Relaxed structures from a DFT study of gaseous C5F10O; name: perfluoro(3-methyl-2-butanone)

They can include metastable forms and fragments. An ion may have rearranged or come apart. Learned potentials proposed many of the starting structures.

The neutral form of the molecule with SMILES FC(F)(F)C(=O)C(F)(C(F)(F)F)C(F)(F)F (5 C, 10 F and 1 O atoms, singlet), relaxed in ωB97X-D3(BJ):
16
pbc="F F F"
F 1.953 -1.531 1.135
C 2.061 -0.851 -0.015
F 2.701 0.303 0.218
F 2.775 -1.572 -0.873
C 0.646 -0.573 -0.613
O 0.338 -0.99 -1.687
C -0.338 0.263 0.247
F 0.244 0.62 1.432
C -1.581 -0.604 0.605
F -2.303 -0.905 -0.473
F -1.152 -1.747 1.164
F -2.356 0.031 1.484
C -0.685 1.588 -0.495
F -1.436 2.372 0.278
F 0.461 2.232 -0.768
F -1.327 1.363 -1.64

The cation of the molecule with SMILES FC(F)(F)C(=O)C(F)(C(F)(F)F)C(F)(F)F (5 C, 10 F and 1 O atoms, charge +1, doublet), relaxed in ωB97X-D3(BJ):
16
pbc="F F F"
F 1.946 -1.53 1.117
C 2.178 -0.878 0.018
F 2.69 0.301 0.199
F 2.796 -1.578 -0.879
C 0.571 -0.559 -0.643
O 0.326 -0.993 -1.694
C -0.382 0.3 0.288
F 0.258 0.607 1.419
C -1.617 -0.622 0.632
F -2.276 -0.932 -0.476
F -1.133 -1.737 1.187
F -2.395 0.013 1.481
C -0.694 1.631 -0.502
F -1.451 2.4 0.25
F 0.477 2.226 -0.748
F -1.296 1.35 -1.65

The anion of the molecule with SMILES FC(F)(F)C(=O)C(F)(C(F)(F)F)C(F)(F)F (5 C, 10 F and 1 O atoms, charge -1, doublet), relaxed in ωB97X-D3(BJ):
16
pbc="F F F"
F 1.807 -1.761 0.714
C 1.461 -1.496 -0.575
F 2.606 -1.563 -1.304
F 0.74 -2.607 -0.979
C 0.757 -0.193 -0.777
O 0.605 0.233 -1.98
C -0.045 0.419 0.343
F 0.674 0.564 1.546
C -1.294 -0.418 0.759
F -2.066 -0.697 -0.303
F -0.915 -1.583 1.308
F -2.086 0.199 1.67
C -0.462 1.872 -0.041
F -0.938 2.526 1.05
F 0.585 2.584 -0.467
F -1.43 1.922 -0.965

The neutral form of the molecule with SMILES O=C([C](C(F)(F)F)C(F)(F)F)C(F)(F)F (5 C, 9 F and 1 O atoms, doublet), relaxed in ωB97X-D3(BJ):
15
pbc="F F F"
O 1.355 0.177 1.703
C 0.978 0.197 0.553
C -0.41 -0.15 0.216
C -1.183 0.412 -0.965
F -0.574 1.493 -1.471
F -2.412 0.787 -0.576
F -1.311 -0.498 -1.939
C -1.172 -1.028 1.201
F -1.681 -0.293 2.199
F -0.377 -1.968 1.724
F -2.185 -1.654 0.581
C 2.007 0.557 -0.561
F 1.687 -0.047 -1.718
F 3.215 0.137 -0.188
F 2.06 1.879 -0.76

The cation of the molecule with SMILES O=C([C](C(F)(F)F)C(F)(F)F)C(F)(F)F (5 C, 9 F and 1 O atoms, charge +1, singlet), relaxed in ωB97X-D3(BJ):
15
pbc="F F F"
O 1.603 -0.039 2.915
C 0.872 -0.385 2.135
C -0.046 -0.797 1.183
C 0.392 -1.586 0.141
F 1.134 0.667 -1.274
F -0.386 -1.977 -0.781
F 1.599 -1.988 0.028
C -1.506 -0.301 1.3
F -1.816 0.44 0.244
F -1.599 0.436 2.41
F -2.331 -1.335 1.373
C 0.64 1.524 -2.21
F -0.376 0.925 -2.807
F 1.591 1.801 -3.07
F 0.23 2.614 -1.589

The anion of the molecule with SMILES O=C([C](C(F)(F)F)C(F)(F)F)C(F)(F)F (5 C, 9 F and 1 O atoms, charge -1, singlet), relaxed in ωB97X-D3(BJ):
15
pbc="F F F"
O 1.692 0.113 1.437
C 1.022 0.176 0.4
C -0.344 -0.17 0.277
C -1.254 0.164 -0.842
F -0.774 1.127 -1.666
F -2.467 0.636 -0.413
F -1.58 -0.885 -1.669
C -0.961 -0.852 1.45
F -1.274 -0.029 2.5
F -0.183 -1.825 1.987
F -2.135 -1.469 1.126
C 1.847 0.641 -0.852
F 1.541 -0.025 -1.988
F 3.161 0.433 -0.644
F 1.709 1.965 -1.102

The neutral form of the molecule with SMILES O=[C]C(F)(C(F)(F)F)C(F)(F)F (4 C, 7 F and 1 O atoms, doublet), relaxed in ωB97X-D3(BJ):
12
pbc="F F F"
O -0.703 -2.592 0.154
C -0.465 -1.535 0.588
C -0.053 -0.297 -0.247
F 0.007 -0.584 -1.578
C 1.368 0.134 0.198
F 1.386 0.487 1.482
F 2.201 -0.897 0.029
F 1.806 1.154 -0.536
C -1.136 0.796 -0.058
F -2.311 0.306 -0.465
F -1.245 1.154 1.22
F -0.855 1.874 -0.786

The cation of the molecule with SMILES O=[C]C(F)(C(F)(F)F)C(F)(F)F (4 C, 7 F and 1 O atoms, charge +1, singlet), relaxed in ωB97X-D3(BJ):
12
pbc="F F F"
O -0.688 -1.882 1.808
C -0.431 -1.24 0.943
C -0.078 -0.376 -0.264
F -0.171 -1.156 -1.341
C 1.422 0.084 -0.047
F 1.488 0.821 1.051
F 2.149 -1.017 0.106
F 1.812 0.755 -1.099
C -1.156 0.783 -0.295
F -2.314 0.242 -0.635
F -1.241 1.291 0.932
F -0.792 1.695 -1.159

The anion of the molecule with SMILES O=[C]C(F)(C(F)(F)F)C(F)(F)F (4 C, 7 F and 1 O atoms, charge -1, singlet), relaxed in ωB97X-D3(BJ):
12
pbc="F F F"
O -0.753 -3.214 -0.081
C -0.753 -2.705 0.93
C -0.027 -0.096 -0.139
F -0.026 -0.61 -1.465
C 1.353 0.314 0.168
F 1.475 0.853 1.404
F 2.213 -0.746 0.115
F 1.951 1.241 -0.676
C -1.056 0.954 -0.078
F -2.293 0.457 -0.372
F -1.147 1.526 1.147
F -0.936 2.027 -0.953

The neutral form of the molecule with SMILES O=C([C](F)F)C(F)(C(F)(F)F)C(F)(F)F (5 C, 9 F and 1 O atoms, doublet), relaxed in ωB97X-D3(BJ):
15
pbc="F F F"
O 1.576 0.543 1.246
C 1.137 0.341 0.115
C 1.9 0.715 -1.03
F 1.526 0.619 -2.274
F 3.082 1.24 -0.893
C -0.253 -0.305 -0.095
F -0.297 -0.992 -1.282
C -1.339 0.805 -0.177
F -1.324 1.572 0.916
F -2.559 0.289 -0.331
F -1.074 1.584 -1.24
C -0.533 -1.355 1.023
F 0.513 -2.186 1.115
F -1.609 -2.082 0.701
F -0.746 -0.786 2.208

The cation of the molecule with SMILES O=C([C](F)F)C(F)(C(F)(F)F)C(F)(F)F (5 C, 9 F and 1 O atoms, charge +1, singlet), relaxed in ωB97X-D3(BJ):
15
pbc="F F F"
O 1.197 1.509 1.003
C 0.826 0.829 0.115
C 1.563 1.015 -1.279
F 1.22 1.904 -2.081
F 2.619 0.41 -1.541
C -0.256 -0.245 -0.013
F -0.145 -0.621 -1.338
C -1.67 0.382 0.201
F -1.779 0.833 1.442
F -2.614 -0.5 -0.064
F -1.763 1.415 -0.655
C 0.101 -1.479 0.876
F 1.364 -1.822 0.562
F -0.709 -2.486 0.616
F 0.046 -1.143 2.156

The anion of the molecule with SMILES O=C([C](F)F)C(F)(C(F)(F)F)C(F)(F)F (5 C, 9 F and 1 O atoms, charge -1, singlet), relaxed in ωB97X-D3(BJ):
15
pbc="F F F"
O 1.307 0.351 1.57
C 1.157 0.31 0.302
C 2.038 0.709 -0.654
F 1.859 0.743 -2
F 3.257 1.214 -0.359
C -0.21 -0.247 -0.178
F -0.205 -0.775 -1.46
C -1.276 0.879 -0.212
F -1.342 1.568 0.929
F -2.518 0.395 -0.462
F -0.994 1.741 -1.205
C -0.652 -1.427 0.738
F 0.35 -2.295 0.924
F -1.651 -2.128 0.14
F -1.121 -1.038 1.927

The neutral form of the molecule with SMILES O=C([C](F)C(F)(F)F)C(F)(F)F (4 C, 7 F and 1 O atoms, doublet), relaxed in ωB97X-D3(BJ):
12
pbc="F F F"
O -0.19 0.324 1.74
C -0.471 0.258 0.559
C 0.463 -0.239 -0.409
F 0.138 -0.314 -1.677
C 1.862 -0.71 -0.047
F 2.517 -1.076 -1.15
F 2.551 0.266 0.551
F 1.812 -1.757 0.782
C -1.86 0.711 0.037
F -2.494 -0.314 -0.552
F -2.609 1.158 1.034
F -1.72 1.691 -0.868

The cation of the molecule with SMILES O=C([C](F)C(F)(F)F)C(F)(F)F (4 C, 7 F and 1 O atoms, charge +1, singlet), relaxed in ωB97X-D3(BJ):
12
pbc="F F F"
O 0.199 1.43 -0.145
C 0.669 0.29 -0.131
C -0.663 0.197 -0.678
F -0.826 0.206 -1.95
C -1.918 -0.071 0.199
F -2.36 -1.271 -0.117
F -2.823 0.849 -0.047
F -1.538 -0.03 1.469
C 2.057 -0.284 0.277
F 1.836 -1.17 1.225
F 2.561 -0.849 -0.802
F 2.805 0.704 0.7

The anion of the molecule with SMILES O=C([C](F)C(F)(F)F)C(F)(F)F (4 C, 7 F and 1 O atoms, charge -1, singlet), relaxed in ωB97X-D3(BJ):
12
pbc="F F F"
O 0.028 0.831 1.759
C -0.331 0.337 0.672
C 0.421 -0.19 -0.353
F -0.196 -0.714 -1.48
C 1.876 -0.322 -0.447
F 2.392 0.241 -1.591
F 2.531 0.232 0.58
F 2.308 -1.628 -0.523
C -1.874 0.307 0.406
F -2.365 -0.947 0.248
F -2.553 0.849 1.429
F -2.236 1.004 -0.699
